Relaxed structures: P63/mmc MoTe2(0001) on Cmm2 V2MoO8(010)

4 cells of MoTe2(0001) on 3 of V2MoO8(010), with [11-20] along [100]; the film is strained by +3.1% and −2.3% in the plane and +0.0% along its normal. The learned potential PET-MAD placed the film on the substrate, for up to three pairs of terminations. DFT then relaxed up to 6 Å on each side of the interface, with the rest of the substrate held and the rest of the film rigid, and the same atoms of each slab alone.

The strained slab of P63/mmc MoTe2(0001) alone (16 Mo and 32 Te atoms), relaxed in r2SCAN+rVV10:
48
Lattice="3.6542 0 0 0 11.9974 0 0 0 38.4" pbc="T T F"
Te 1.8 2.601 6.788
Te 3.628 5.601 6.788
Te 1.802 8.6 6.788
Te 3.629 11.599 6.787
Mo 3.628 1.624 8.575
Mo 1.801 4.624 8.574
Mo 3.629 7.623 8.574
Mo 1.801 10.623 8.574
Te 1.802 2.601 10.364
Te 3.629 5.6 10.363
Te 1.803 8.6 10.363
Te 3.629 11.599 10.363
Te 3.623 1.657 13.851
Te 1.796 4.656 13.851
Te 3.623 7.656 13.851
Te 1.796 10.655 13.851
Mo 1.796 2.636 15.643
Mo 3.623 5.635 15.643
Mo 1.796 8.634 15.643
Mo 3.623 11.634 15.643
Te 3.621 1.657 17.437
Te 1.794 4.656 17.437
Te 3.621 7.655 17.437
Te 1.794 10.655 17.437
Te 1.793 2.631 20.969
Te 3.62 5.63 20.969
Te 1.793 8.63 20.969
Te 3.62 11.629 20.969
Mo 3.619 1.652 22.761
Mo 1.792 4.651 22.761
Mo 3.619 7.651 22.761
Mo 1.792 10.65 22.761
Te 1.794 2.63 24.553
Te 3.621 5.63 24.553
Te 1.794 8.629 24.553
Te 3.621 11.628 24.553
Te 3.628 1.685 28.037
Te 1.801 4.684 28.037
Te 3.628 7.684 28.037
Te 1.801 10.683 28.037
Mo 1.799 2.663 29.826
Mo 3.626 5.662 29.826
Mo 1.799 8.661 29.826
Mo 3.626 11.661 29.826
Te 3.627 1.685 31.613
Te 1.799 4.684 31.613
Te 3.627 7.683 31.613
Te 1.799 10.683 31.613
